Relaxed structures from a DFT study of interstitial H near the interface of amorphous Al2O3 on amorphous InGa3Zn2O8

They can include metastable forms and reference structures, such as a clean host or a free molecule. Learned potentials proposed many of the starting structures, and made any amorphous part.

A periodic cell (Al52Ga30HIn10O158Zn20, charge +1), relaxed in HSE06:
271
Lattice="11 0 0 0 11 0 0 0 25.3497" pbc="T T T"
O 7.852 9.351 0.205
Ga 8.322 3.954 0.282
O 0.269 9.897 0.281
In 2.516 3.886 0.419
Zn 7.507 0.283 0.648
O 5.564 7.177 0.619
Zn 3.577 0.666 0.695
Ga 5.522 5.239 0.944
Ga 9.569 9.08 0.931
Ga 3.425 7.328 1.001
O 3.668 5.457 1.124
O 8.944 5.511 1.112
O 5.807 3.188 1.188
O 1.502 7.716 1.189
In 10.98 6.19 1.255
O 8.989 2.868 1.607
O 2.978 2.293 1.68
Zn 10.936 2.874 1.688
O 3.275 10.094 1.745
O 0.343 0.989 1.751
Zn 1.427 9.687 1.903
O 8.977 10.537 2.125
O 6.281 0.352 2.173
O 0.751 4.481 2.341
O 9.869 7.792 2.328
Ga 6.05 2.092 2.609
O 5.987 5.533 2.766
Zn 8.293 6.406 2.764
O 3.94 7.805 2.757
O 7.237 8.008 3.048
Ga 10.273 0.375 3.143
Zn 8.712 3.638 3.321
Ga 5.617 7.3 3.351
Ga 2.837 2.021 3.468
Ga 3.853 9.874 3.457
In 7.289 10.012 3.454
O 0.368 9.839 3.599
O 7.28 2.43 3.939
O 4.663 2.546 3.852
Zn 4.787 4.582 3.902
O 0.949 6.733 3.881
Ga 10.706 8.079 3.964
O 2.877 0.354 4.134
Ga 1.273 4.824 4.08
O 9.999 1.855 4.268
O 8.693 5.24 4.293
Zn 2.8 7.139 4.301
O 5.429 9.739 4.376
O 1.767 2.962 4.577
O 3.113 5.218 4.658
O 8.643 10.673 4.926
O 2.968 8.915 5.016
Zn 1.608 10.336 5.118
Ga 8.307 1.51 5.216
O 5.162 7.216 5.165
Ga 5.494 2.455 5.557
O 5.919 4.262 5.606
O 10.034 8.023 5.638
O 0.533 4.708 5.819
Zn 10.704 2.92 5.875
Ga 4.623 8.848 5.969
O 6.65 1.15 6.117
In 7.815 4.991 6.203
Zn 4.818 5.846 6.419
O 8.756 2.861 6.487
In 2.445 3.866 6.523
Zn 10.764 6.345 6.597
O 4.06 2.45 6.731
In 9.122 9.577 6.697
O 0.605 10.305 6.707
O 4.551 10.439 6.985
O 7.107 9.173 7.232
O 0.968 2.485 7.447
Ga 6.319 10.815 7.391
O 9.194 5.734 7.46
O 1.329 7.08 7.502
O 3.628 5.092 7.731
O 6.324 6.001 7.655
Zn 1.513 0.618 7.772
O 4.239 8.049 7.778
Ga 0.871 8.775 7.802
O 8.87 0.269 8.072
Ga 4.456 1.929 8.44
In 8.054 2.221 8.47
O 10.122 8.884 8.48
O 6.137 1.174 8.697
Zn 2.907 6.714 8.678
Ga 3.88 9.786 8.663
In 6.193 7.819 8.776
O 3.165 0.742 8.882
O 2.063 9.517 8.94
Ga 5.484 4.831 8.963
O 7.153 3.991 9.084
Ga 0.392 2.751 9.225
Zn 8.809 5.138 9.233
O 9.666 3.222 9.506
O 5.503 9.708 9.619
O 0.281 0.879 9.695
O 4.515 3.3 9.653
O 1.652 3.956 9.827
Ga 9.617 10.944 9.773
Ga 9.508 7.915 9.908
O 4.904 6.298 9.968
O 7.8 7.29 9.97
O 10.134 6.259 10.316
Zn 1.957 0.067 10.371
Zn 6.312 0.258 10.563
O 8.241 1.016 10.557
O 2.234 6.921 10.664
Ga 3.112 3.349 10.833
O 9.785 9.478 10.982
In 0.8 5.441 11.133
O 3.011 9.828 11.362
O 2.478 1.762 11.547
In 9.15 2.622 11.632
Zn 7.787 6.316 11.742
Ga 4.392 6.386 11.75
O 10.986 3.582 11.938
Ga 2.229 8.313 11.921
O 5.368 1.027 12.091
O 8.208 4.473 12.148
O 3.575 4.664 12.051
O 6.04 6.913 12.433
Zn 3.732 0.152 12.562
O 10.348 1.128 12.797
Ga 1.137 1.536 12.842
Ga 9.851 9.073 12.818
O 3.494 7.483 13.024
O 8.477 7.841 12.971
O 0.64 8.323 12.971
O 0.725 5.648 13.255
Ga 6.227 1.867 13.441
O 2.024 0.07 13.56
O 8.077 2.132 13.606
Al 0.105 4.073 13.639
Ga 6.718 8.235 13.557
O 6.027 3.67 13.714
Al 7.86 4.101 13.843
Zn 4.159 4.157 13.784
O 6.534 10.02 13.821
O 1.317 2.869 14.063
Al 0.748 7.054 14.25
O 9.742 10.04 14.378
Ga 9.488 0.968 14.513
O 9.609 4.114 14.554
O 7.517 5.599 14.832
Al 3.759 7.508 14.86
O 4.225 5.714 15.044
O 5.804 7.625 15.148
O 3.427 9.307 15.145
O 5.555 1.363 15.15
Al 2.059 10.471 15.195
O 2.104 6.798 15.297
O 10.349 7.307 15.256
Al 6.494 10.832 15.346
O 3.322 3.431 15.524
Al 5.893 5.796 15.653
Al 8.81 6.519 15.72
Al 1.495 2.525 15.837
O 8.115 0.379 15.851
O 10.559 1.925 15.859
Al 2.581 5.133 15.896
Al 9.989 9.011 15.858
O 2.319 0.971 16.063
O 0.878 4.285 16.113
O 8.326 8.241 16.129
O 0.695 9.662 16.057
Al 4.826 2.697 16.196
Al 9.969 3.671 16.334
O 5.852 4.125 16.516
O 5.814 9.837 16.624
O 8.249 2.994 16.74
Al 6.656 8.215 16.792
Al 4.135 9.355 16.796
O 9.11 5.256 16.941
O 4.111 7.641 17.049
O 6.765 6.36 17.19
Al 8.268 1.366 17.279
Al 7.42 4.459 17.308
O 2.704 5.302 17.637
O 2.932 10.196 17.643
O 4.396 1.891 17.676
O 1.635 2.542 17.812
Al 1.179 9.608 17.8
Al 2.743 1.013 17.927
O 10.397 3.478 18.201
Al 2.934 6.97 18.172
O 10.295 9.113 18.181
O 6.84 1.082 18.319
Al 1.259 4.351 18.259
O 1.485 7.953 18.273
O 9.492 0.845 18.432
O 6.898 8.45 18.543
O 0.975 0.206 18.607
Al 0.043 1.832 18.553
O 0.22 5.75 18.611
Al 9.57 5.062 18.939
Al 7.323 6.739 18.969
Al 10.82 7.443 18.992
H 7.316 0.811 19.117
O 7.591 4.732 19.06
O 9.065 6.845 19.128
Al 5.169 1.582 19.254
Al 9.568 10.287 19.332
O 4.658 9.213 19.644
O 3.439 0.921 19.693
O 3.508 6.734 19.809
Al 6.384 9.653 19.765
O 1.928 4.22 20.054
O 6.019 6.364 20.129
O 8.052 10.19 20.191
O 0.525 1.887 20.275
O 6.017 2.837 20.256
Al 1.046 0.149 20.489
O 5.802 0.355 20.454
Al 6.198 4.622 20.564
Al 4.876 7.694 20.646
O 2.121 9.71 20.602
Al 3.786 10.412 20.642
O 9.867 4.708 20.669
O 0.227 7.485 20.725
Al 2.975 5.429 20.83
O 10.488 10.355 20.806
Al 1.375 3.021 21.242
O 6.404 8.675 21.34
O 4.415 4.556 21.397
Al 0.109 5.806 21.541
Al 6.672 1.667 21.581
Al 1.768 8.131 21.559
O 1.859 6.224 21.939
O 3.646 8.195 21.904
Al 7.745 9.654 21.905
O 8.349 2.355 21.972
O 7.268 4.855 22.039
Al 8.948 4.215 22.102
O 1.09 0.4 22.281
O 2.744 2.446 22.269
O 0.467 3.958 22.396
O 3.985 10.932 22.434
Al 10.709 10.211 22.619
O 7.04 0.108 22.72
Al 4.207 3.354 22.671
O 9.18 9.081 22.748
O 9.843 5.963 22.818
O 5.682 2.407 22.872
Al 2.561 0.817 23.038
O 0.877 8.831 23.055
O 5.098 6.414 23.288
Al 6.651 5.768 23.426
Al 9.332 7.465 23.547
Al 4.257 7.888 23.5
Al 5.418 10.806 23.503
Al 8.789 1.773 23.598
O 10.065 0.562 23.913
O 9.327 3.602 23.947
O 7.643 7.135 23.976
O 5.476 9.12 24.045
Al 0.105 3.974 24.077
O 4.107 3.477 24.43
O 2.945 8.015 24.648
O 2.162 0.543 24.694
Al 5.746 2.552 24.771
O 6.704 4.62 24.827
Al 1.112 8.395 24.796
O 5.16 0.823 24.915
O 7.564 1.914 24.869
O 0.959 5.167 25.012
O 10.332 7.704 24.989
Al 6.644 8.194 25.025
O 0.599 2.612 25.09
Al 0.466 0.756 25.25

A periodic cell (Al52Ga30HIn10O158Zn20, net moment 1 μB), relaxed in HSE06:
271
Lattice="11 0 0 0 11 0 0 0 25.3497" pbc="T T T"
Ga 8.37 3.95 0.23
O 7.863 9.361 0.222
O 0.271 9.897 0.276
In 2.53 3.898 0.408
Zn 7.53 0.301 0.708
Zn 3.581 0.68 0.668
O 5.609 7.196 0.714
Ga 5.538 5.242 0.949
Ga 9.578 9.081 0.926
Ga 3.436 7.336 0.982
O 3.683 5.468 1.12
O 5.782 3.184 1.199
O 8.944 5.499 1.157
In 10.975 6.189 1.235
O 1.508 7.715 1.173
O 8.978 2.865 1.602
O 0.332 0.99 1.734
O 2.963 2.301 1.672
Zn 10.927 2.877 1.657
O 3.274 10.123 1.743
Zn 1.431 9.691 1.887
O 8.972 10.538 2.145
O 6.275 0.352 2.199
O 0.739 4.481 2.34
O 9.874 7.8 2.326
Ga 6.043 2.098 2.616
O 5.983 5.517 2.785
Zn 8.302 6.416 2.782
O 3.924 7.82 2.751
Ga 10.281 0.385 3.134
O 7.244 8.003 3.109
Zn 8.681 3.672 3.285
Ga 5.607 7.294 3.316
Ga 2.824 2.022 3.457
Ga 3.843 9.881 3.454
In 7.282 10.009 3.48
O 0.37 9.842 3.592
O 7.277 2.444 3.942
O 4.65 2.546 3.858
Zn 4.773 4.582 3.912
O 0.944 6.733 3.889
Ga 10.707 8.085 3.963
O 2.864 0.361 4.138
Ga 1.256 4.823 4.076
O 9.999 1.834 4.286
O 8.686 5.237 4.315
Zn 2.799 7.138 4.295
O 5.411 9.75 4.386
O 1.756 2.959 4.574
O 3.097 5.212 4.664
O 2.948 8.92 5.014
O 8.618 10.671 4.958
O 5.124 7.213 5.143
Zn 1.593 10.342 5.118
Ga 8.3 1.514 5.216
Ga 5.475 2.454 5.563
O 5.9 4.26 5.625
O 10.027 8.023 5.636
O 0.518 4.699 5.818
Zn 10.694 2.911 5.871
Ga 4.603 8.844 5.962
O 6.634 1.153 6.114
In 7.801 4.973 6.218
Zn 4.799 5.864 6.421
O 8.749 2.847 6.507
In 2.435 3.865 6.515
Zn 10.743 6.338 6.589
O 4.041 2.444 6.737
In 9.114 9.573 6.714
O 0.58 10.297 6.705
O 4.535 10.433 6.984
O 7.094 9.175 7.236
Ga 6.302 10.815 7.38
O 0.957 2.478 7.454
O 9.186 5.715 7.474
O 1.324 7.065 7.479
O 3.617 5.088 7.737
O 6.306 6.01 7.657
Zn 1.494 0.603 7.776
O 4.221 8.039 7.777
Ga 0.856 8.755 7.789
O 8.866 0.257 8.103
Ga 4.439 1.921 8.446
In 8.045 2.212 8.499
O 10.114 8.839 8.477
O 6.122 1.166 8.697
Zn 2.865 6.695 8.707
Ga 3.863 9.776 8.659
In 6.177 7.823 8.779
O 3.151 0.73 8.879
Ga 5.449 4.831 8.95
O 2.042 9.516 8.918
O 7.125 3.989 9.062
Ga 0.374 2.742 9.226
Zn 8.783 5.126 9.246
O 9.655 3.219 9.547
O 5.48 9.702 9.623
O 0.264 0.876 9.709
O 4.486 3.298 9.65
Ga 9.598 10.951 9.811
O 1.604 3.955 9.863
Ga 9.498 7.913 9.93
O 4.864 6.295 9.97
O 7.779 7.318 9.976
Zn 1.94 0.044 10.367
O 10.057 6.237 10.386
Zn 6.296 0.246 10.565
O 8.22 1.022 10.576
O 2.1 6.906 10.64
Ga 3.085 3.347 10.836
O 9.795 9.479 10.998
In 0.723 5.399 11.209
O 2.991 9.792 11.345
O 2.454 1.744 11.517
In 9.166 2.603 11.694
Zn 7.853 6.313 11.749
Ga 4.452 6.357 11.772
Ga 2.207 8.272 11.904
O 3.582 4.656 12.049
O 5.336 1.017 12.078
O 10.987 3.549 12.076
O 8.196 4.451 12.149
O 6.089 6.908 12.42
Zn 3.695 0.141 12.538
O 10.311 1.062 12.823
Ga 1.089 1.531 12.804
Ga 9.869 9.102 12.855
O 3.508 7.458 12.983
O 8.512 7.845 12.971
O 0.64 8.323 13
O 0.676 5.646 13.309
Ga 6.209 1.852 13.422
O 1.992 0.055 13.521
O 8.051 2.102 13.622
Ga 6.756 8.238 13.55
O 6.013 3.659 13.704
Al 0.16 4.061 13.841
Zn 4.138 4.13 13.784
Al 7.843 4.087 13.84
O 6.582 10.03 13.795
O 1.385 2.796 14.044
Al 0.732 7.064 14.288
O 9.736 10.022 14.444
Ga 9.466 0.941 14.583
O 9.551 4.026 14.601
O 7.522 5.603 14.806
Al 3.77 7.497 14.823
O 4.23 5.705 15.026
O 5.542 1.355 15.129
O 5.799 7.611 15.102
O 3.416 9.298 15.096
Al 2.054 10.472 15.154
O 2.123 6.812 15.281
O 10.361 7.282 15.337
Al 6.505 10.839 15.328
O 3.335 3.433 15.521
Al 5.904 5.791 15.635
Al 8.8 6.495 15.741
Al 1.523 2.515 15.819
O 8.095 0.381 15.911
O 10.585 1.911 15.876
O 0.865 4.296 15.889
Al 2.567 5.134 15.866
Al 9.996 8.995 15.945
O 0.726 9.654 16.04
O 2.344 0.957 16.051
O 8.313 8.219 16.099
Al 4.841 2.7 16.175
Al 9.879 3.571 16.381
O 5.87 4.13 16.494
O 5.788 9.798 16.528
Al 6.643 8.214 16.746
Al 4.124 9.349 16.738
O 9.063 5.186 16.941
O 8.178 2.879 16.954
O 4.119 7.639 17.019
O 6.76 6.377 17.18
Al 7.395 4.426 17.364
Al 8.064 1.218 17.478
O 2.664 5.302 17.611
O 2.972 10.196 17.639
O 4.407 1.948 17.668
O 1.649 2.572 17.769
Al 1.223 9.623 17.77
Al 2.785 1.026 17.911
O 10.294 9.113 18.104
O 10.431 3.477 18.192
Al 2.951 6.972 18.15
O 1.498 7.959 18.235
O 6.636 0.621 18.33
Al 1.285 4.34 18.338
O 9.495 0.789 18.432
Al 0.04 1.806 18.514
O 6.939 8.538 18.474
O 1.012 0.218 18.577
O 0.221 5.737 18.597
Al 7.348 6.836 18.936
Al 9.563 5.07 18.951
Al 10.852 7.443 18.952
O 7.601 4.796 19.085
O 9.095 6.873 19.081
Al 5.236 1.559 19.215
Al 9.565 10.245 19.332
Al 6.479 10.069 19.39
O 4.82 9.367 19.647
O 3.502 0.936 19.666
H 8.383 2.375 19.682
O 3.558 6.8 19.778
O 6.025 2.933 20.143
O 1.975 4.253 20.071
O 6.056 6.451 20.096
O 0.574 1.906 20.235
O 8.071 10.091 20.215
Al 1.086 0.16 20.468
Al 6.23 4.715 20.534
O 5.829 0.479 20.624
Al 5.003 7.843 20.631
O 2.197 9.748 20.59
O 9.874 4.71 20.676
O 0.281 7.509 20.672
Al 3.871 10.473 20.672
Al 3.031 5.502 20.824
O 10.541 10.334 20.763
Al 1.392 3.04 21.243
O 4.454 4.614 21.405
Al 6.669 1.841 21.48
Al 0.133 5.841 21.523
Al 1.819 8.157 21.529
O 6.346 8.609 21.592
O 1.886 6.258 21.924
O 3.684 8.207 21.878
Al 7.707 9.584 21.88
O 8.337 2.366 22.014
O 7.272 4.889 22.037
Al 8.967 4.245 22.161
O 1.099 0.413 22.262
O 2.769 2.454 22.253
O 0.493 3.985 22.394
O 4.006 10.94 22.474
Al 10.721 10.185 22.58
Al 4.219 3.388 22.66
O 9.192 9.065 22.706
O 5.708 2.452 22.847
O 9.864 6.05 22.751
O 7.201 0.098 22.851
Al 2.569 0.826 23.035
O 0.907 8.837 23.032
Al 6.652 5.777 23.446
O 5.087 6.412 23.434
Al 8.518 1.346 23.473
Al 9.328 7.486 23.54
Al 4.292 7.927 23.48
Al 5.467 10.817 23.512
O 10.031 0.476 23.867
O 9.326 3.81 23.958
O 7.659 7.121 24.03
Al 0.092 3.969 24.07
O 5.463 9.156 24.134
O 4.109 3.483 24.419
O 2.962 8.034 24.633
O 2.147 0.552 24.686
Al 5.766 2.589 24.771
O 6.696 4.597 24.835
Al 1.127 8.397 24.776
O 5.169 0.862 24.899
O 7.582 1.902 24.873
O 0.974 5.151 25.013
O 10.342 7.707 24.981
O 0.559 2.593 25.067
Al 6.649 8.197 25.052
Al 0.438 0.752 25.218

A periodic cell (Al52Ga30HIn10O158Zn20, charge -1), relaxed in HSE06:
271
Lattice="11 0 0 0 11 0 0 0 25.3497" pbc="T T T"
O 7.845 9.37 0.234
Ga 8.35 3.968 0.312
O 0.286 9.921 0.285
In 2.531 3.909 0.42
Zn 7.347 0.26 0.557
Zn 3.593 0.687 0.67
O 5.652 7.222 0.794
Ga 5.539 5.263 0.937
Ga 9.577 9.11 0.934
Ga 3.413 7.353 0.995
O 3.686 5.491 1.12
O 5.817 3.177 1.201
O 8.971 5.516 1.162
In 10.988 6.213 1.225
O 1.502 7.737 1.181
O 9.009 2.877 1.638
O 0.362 1.013 1.745
O 2.994 2.308 1.679
Zn 10.955 2.899 1.677
O 3.286 10.133 1.75
Zn 1.443 9.705 1.894
O 6.285 0.346 2.191
O 9.005 10.519 2.169
O 0.782 4.507 2.327
O 9.892 7.804 2.331
Ga 6.068 2.09 2.62
O 5.997 5.501 2.778
Zn 8.334 6.409 2.813
O 3.926 7.833 2.754
Ga 10.301 0.391 3.133
O 7.275 7.991 3.144
Ga 5.625 7.292 3.261
Zn 8.719 3.627 3.352
Ga 2.85 2.026 3.461
Ga 3.867 9.889 3.458
In 7.318 10.01 3.456
O 0.399 9.854 3.604
O 4.676 2.542 3.865
Zn 4.804 4.578 3.924
O 0.981 6.748 3.898
O 7.288 2.412 3.967
Ga 10.736 8.094 3.96
O 2.889 0.368 4.146
Ga 1.287 4.838 4.074
O 10.008 1.839 4.292
O 8.703 5.22 4.336
Zn 2.838 7.147 4.323
O 5.444 9.77 4.378
O 1.773 2.967 4.565
O 3.123 5.21 4.67
O 2.983 8.934 5.024
O 8.63 10.661 4.975
O 5.134 7.218 5.11
Zn 1.625 10.348 5.13
Ga 8.317 1.492 5.248
Ga 5.501 2.444 5.572
O 5.92 4.252 5.633
O 10.047 8.015 5.629
O 0.541 4.706 5.812
Zn 10.704 2.928 5.885
Ga 4.656 8.855 5.952
O 6.66 1.157 6.164
In 7.81 4.972 6.246
Zn 4.816 5.885 6.408
O 8.774 2.838 6.518
In 2.456 3.864 6.513
Zn 10.766 6.339 6.597
O 4.056 2.438 6.737
In 9.117 9.548 6.716
O 0.607 10.294 6.712
O 4.568 10.436 6.986
O 7.099 9.158 7.239
Ga 6.33 10.807 7.428
O 0.97 2.492 7.457
O 9.217 5.701 7.48
O 1.36 7.059 7.476
O 6.319 6.021 7.644
O 3.647 5.087 7.725
Zn 1.482 0.614 7.789
O 4.246 8.04 7.765
Ga 0.883 8.748 7.79
O 8.854 0.238 8.111
Ga 4.442 1.914 8.449
O 10.133 8.806 8.448
In 8.05 2.21 8.511
Ga 3.876 9.773 8.648
O 6.124 1.167 8.729
Zn 2.899 6.696 8.716
In 6.183 7.814 8.795
O 3.155 0.715 8.866
Ga 5.447 4.827 8.93
O 2.064 9.487 8.939
O 7.131 3.997 9.019
Ga 0.39 2.757 9.236
Zn 8.796 5.14 9.264
O 9.665 3.222 9.547
O 4.491 3.295 9.649
O 5.497 9.708 9.618
O 0.276 0.875 9.684
Ga 9.599 10.97 9.822
O 1.631 3.964 9.854
O 7.81 7.269 9.944
Ga 9.519 7.903 9.916
O 4.859 6.283 9.956
O 10.127 6.246 10.346
Zn 1.956 0.038 10.373
Zn 6.285 0.263 10.602
O 8.223 1.039 10.576
O 2.181 6.896 10.677
Ga 3.1 3.344 10.849
O 9.801 9.479 10.967
In 0.763 5.405 11.217
O 2.995 9.793 11.37
O 2.456 1.735 11.491
In 9.179 2.628 11.7
Zn 7.801 6.328 11.755
Ga 4.387 6.361 11.765
Ga 2.203 8.282 11.946
O 5.322 1.032 12.109
O 0.027 3.548 12.064
O 8.206 4.475 12.11
O 3.573 4.642 12.075
O 6.037 6.947 12.365
Zn 3.694 0.134 12.578
O 10.32 1.076 12.776
Ga 1.094 1.56 12.789
Ga 9.847 9.093 12.828
O 8.455 7.885 12.911
O 3.485 7.462 13.02
O 0.612 8.313 12.997
O 0.686 5.664 13.3
O 1.97 0.072 13.521
Ga 6.202 1.877 13.457
Ga 6.699 8.25 13.533
O 8.053 2.109 13.597
O 6.022 3.687 13.626
Al 0.203 4.071 13.843
Zn 4.148 4.113 13.832
Al 7.851 4.124 13.815
O 6.51 10.044 13.776
O 1.465 2.821 14.015
Al 0.684 7.064 14.313
O 9.732 10.028 14.391
Ga 9.469 0.952 14.538
O 9.567 4.051 14.529
O 7.506 5.653 14.738
Al 3.739 7.505 14.866
O 4.195 5.703 15.042
O 5.739 7.623 15.07
O 3.357 9.316 15.112
O 5.544 1.382 15.183
Al 2.005 10.49 15.157
O 2.08 6.813 15.301
O 10.289 7.283 15.338
Al 6.474 10.831 15.322
O 3.328 3.417 15.599
Al 5.904 5.791 15.615
O 8.106 0.322 15.839
O 10.629 1.913 15.781
Al 1.534 2.502 15.811
O 0.836 4.297 15.825
Al 8.706 6.507 15.799
Al 2.547 5.134 15.874
Al 9.935 9.013 15.915
O 0.674 9.656 16.021
O 2.348 0.946 16.076
O 8.252 8.269 16.069
Al 4.806 2.667 16.307
Al 9.912 3.6 16.303
O 5.859 4.134 16.388
O 5.718 9.806 16.511
O 8.299 2.814 16.713
Al 6.583 8.234 16.731
Al 4.052 9.377 16.759
O 8.996 5.151 16.924
O 4.047 7.657 17.002
O 6.725 6.438 17.118
Al 8.097 1.206 17.369
Al 7.331 4.129 17.411
O 2.613 5.303 17.615
O 2.913 10.194 17.707
O 4.348 1.856 17.822
O 1.606 2.591 17.764
Al 1.141 9.633 17.761
Al 2.687 1.022 18.011
H 6.519 2.789 18.061
Al 2.884 6.983 18.142
O 10.231 9.146 18.103
O 6.748 0.493 18.238
O 10.401 3.503 18.152
O 1.429 7.968 18.222
Al 1.248 4.34 18.367
O 0.886 0.232 18.5
O 9.427 0.868 18.457
Al 10.973 1.836 18.529
O 6.871 8.524 18.466
O 0.194 5.755 18.591
Al 9.519 5.097 18.869
Al 7.292 6.801 18.868
Al 10.792 7.466 18.945
Al 5.692 1.764 19.037
O 9.046 6.892 19.007
O 7.586 4.802 19.05
Al 6.431 10.057 19.347
Al 9.536 10.313 19.341
O 4.775 9.363 19.665
O 3.514 6.787 19.757
O 2.916 0.899 19.869
O 1.956 4.236 20.082
O 6.03 6.425 20.077
O 0.448 1.935 20.236
O 8.019 10.12 20.215
O 6.177 2.939 20.341
Al 1.199 0.201 20.399
O 5.645 0.562 20.43
Al 6.277 4.716 20.572
O 9.831 4.776 20.623
Al 4.975 7.831 20.622
O 2.17 9.646 20.61
Al 3.815 10.543 20.61
O 0.208 7.508 20.68
O 10.567 10.376 20.728
Al 3.013 5.493 20.821
Al 1.363 2.997 21.229
O 4.449 4.638 21.434
Al 0.081 5.851 21.481
Al 1.792 8.132 21.523
Al 6.657 1.707 21.612
O 6.335 8.544 21.603
O 1.825 6.221 21.906
O 3.67 8.08 21.902
Al 7.654 9.596 21.868
O 8.367 2.393 22.02
Al 8.99 4.234 22.094
O 7.313 4.933 22.069
O 1.103 0.439 22.234
O 2.736 2.515 22.317
O 0.373 3.916 22.36
Al 10.729 10.232 22.521
O 3.978 10.937 22.454
O 6.987 0.11 22.674
Al 4.218 3.412 22.686
O 9.169 9.119 22.71
O 9.87 6.002 22.809
O 5.686 2.461 22.908
Al 2.561 0.849 23.011
O 0.874 8.844 23.031
Al 6.687 5.796 23.47
Al 9.346 7.515 23.519
Al 4.287 7.888 23.494
Al 5.411 10.778 23.492
Al 8.832 1.816 23.623
O 5.107 6.385 23.581
O 10.098 0.599 23.913
O 9.344 3.642 24.001
O 7.683 7.147 24.038
Al 0.124 3.994 24.059
O 5.442 9.133 24.151
O 4.122 3.493 24.46
O 2.953 8.041 24.644
O 2.176 0.568 24.678
Al 5.767 2.571 24.775
Al 1.117 8.428 24.77
O 5.219 0.811 24.93
O 7.584 1.927 24.875
O 6.742 4.63 24.869
O 0.982 5.191 24.99
O 10.334 7.739 24.984
O 0.627 2.643 25.094
Al 6.646 8.189 25.059
Al 0.477 0.775 25.227
